Relaxed structures from a DFT study of gaseous Hf(MeCp)2; name: bis(methylcyclopentadienyl)hafnium

They can include metastable forms and fragments. An ion may have rearranged or come apart. Learned potentials proposed many of the starting structures.

The neutral form of Hf(MeCp)2 (12 C, 14 H and 1 Hf atoms, triplet), relaxed in ωB97X-D3(BJ):
27
pbc="F F F"
Hf 0.829 -0.065 0.754
C -0.705 1.317 2.156
C -1.422 0.827 1.026
C -2.092 1.661 -0.032
C -1.492 -0.596 1.155
C -0.828 -0.972 2.363
C -0.343 0.213 2.967
H -0.493 2.365 2.368
H -2.174 1.115 -0.984
H -1.533 2.59 -0.222
H -3.113 1.941 0.278
H -2.018 -1.269 0.477
H -0.732 -1.982 2.759
H 0.236 0.267 3.891
C 1.974 -1.405 -1.017
C 0.82 -0.785 -1.577
C -0.355 -1.49 -2.2
C 1.042 0.628 -1.546
C 2.332 0.868 -0.979
C 2.892 -0.391 -0.652
H 2.126 -2.479 -0.904
H -0.554 -2.451 -1.702
H -1.269 -0.881 -2.14
H -0.165 -1.698 -3.267
H 0.368 1.385 -1.948
H 2.807 1.839 -0.846
H 3.861 -0.554 -0.177

The cation of Hf(MeCp)2 (12 C, 14 H and 1 Hf atoms, charge +1, doublet), relaxed in ωB97X-D3(BJ):
27
pbc="F F F"
Hf 0.287 0.164 1.03
C -1.424 0.893 -0.474
C -0.467 1.956 -0.476
C 0.31 2.457 -1.66
C -0.45 2.498 0.835
C -1.389 1.787 1.639
C -2.01 0.791 0.825
H -1.7 0.297 -1.345
H 1.254 2.929 -1.352
H 0.537 1.648 -2.369
H -0.283 3.211 -2.2
H 0.177 3.33 1.163
H -1.626 1.999 2.684
H -2.823 0.127 1.117
C 1.007 -2.179 1.172
C 0.318 -2.041 -0.061
C -0.908 -2.796 -0.489
C 1.058 -1.103 -0.848
C 2.209 -0.68 -0.114
C 2.164 -1.346 1.149
H 0.699 -2.829 1.994
H -1.524 -2.21 -1.186
H -1.528 -3.08 0.374
H -0.61 -3.72 -1.009
H 0.809 -0.807 -1.867
H 3.003 -0.027 -0.477
H 2.911 -1.268 1.941

The anion of Hf(MeCp)2 (12 C, 14 H and 1 Hf atoms, charge -1, quartet), relaxed in ωB97X-D3(BJ):
27
pbc="F F F"
Hf 0.885 -0.073 0.802
C -0.678 1.282 2.165
C -1.369 0.843 0.994
C -1.996 1.731 -0.044
C -1.479 -0.581 1.071
C -0.865 -1.019 2.284
C -0.362 0.134 2.952
H -0.453 2.319 2.42
H -2.113 1.204 -1.004
H -1.379 2.626 -0.227
H -3 2.074 0.272
H -1.98 -1.218 0.34
H -0.797 -2.048 2.637
H 0.183 0.138 3.895
C 1.979 -1.379 -0.997
C 0.784 -0.8 -1.526
C -0.377 -1.555 -2.111
C 0.961 0.62 -1.528
C 2.259 0.916 -1.009
C 2.88 -0.32 -0.674
H 2.173 -2.446 -0.886
H -0.569 -2.485 -1.552
H -1.299 -0.953 -2.084
H -0.19 -1.829 -3.167
H 0.238 1.348 -1.899
H 2.697 1.908 -0.897
H 3.867 -0.439 -0.228
